Computed properties of TlBiO4 (Cmmm)

This crystal was modelled from InAsO4 (Cmcm; itself a constructed crystal) by replacing As by Bi, then replacing In by Tl.

Our DFT code relaxed the cell in r2SCAN, with our DFT code's soft PAW datasets, plane waves to 500 eV, Gaussian smearing of 0.02 eV. A copy was also relaxed with the hybrid HSE06 (our DFT code), the machine-learned potential SevenNet-0 and r2SCAN+rVV10 (our DFT code).

Computing times, on virtual CPUs of a shared AMD EPYC server
Method | k-points | One run
r2SCAN (our DFT code) | 5×5×4 | 35 s on 1 CPU
r2SCAN (VASP) | 5×5×4 | not given
r2SCAN+rVV10 (our DFT code) | 5×5×4 | 17 s on 1 CPU
r2SCANh (our DFT code) | 3×3×3 | 56 s on 1 CPU
HSE06 (our DFT code) | 3×3×3 | 38 s on 1 CPU
SevenNet-0 | n/a | under 1 s on 1 CPU
One run is the wall time to compute the 12-atom cell from scratch, at fixed geometry with those k-points, plus any analysis of its bands, orbitals and charges, which differs between methods. Semilocal runs correct the energies, forces and stresses of r2SCANh (our DFT code) and HSE06 (our DFT code) for a coarse k-mesh, and a single run's time leaves them out.

An atom moved by 1.2 Å as the cell relaxed, so its bonds may not be those that it was built with. The cell's proportions changed by 51% as it relaxed.

{"space_group": "Cmmm (No. 65)", "abc_angstrom": [6.961, 7.266, 3.392], "angles": [90, 90, 90], "sites": [["O", "4i", 0, 0.3162, 0], ["O", "4h", 0.2027, 0, 0.5], ["Bi", "2c", 0, 0.5, 0.5], ["Tl", "2a", 0, 0, 0]]}

Tl has 6 O at 2.21 to 2.30 Å; Bi has 6 O at 2.07 to 2.16 Å.

Formation energy (eV/atom): r2SCAN gives −0.815, HSE06 gives −0.620, SevenNet-0 gives −0.773, r2SCAN+rVV10 gives −0.881
Volume per atom (Å³): r2SCAN gives 14.30, HSE06 gives 14.11, SevenNet-0 gives 15.07, r2SCAN+rVV10 gives 14.13

It has no band gap in r2SCAN. It has none in HSE06 either.

At 0 K, r2SCAN finds no imaginary vibration at the zone centre, though PBEsol in our DFT code finds it unstable, with imaginary vibration at the zone centre (down to 27i cm⁻¹).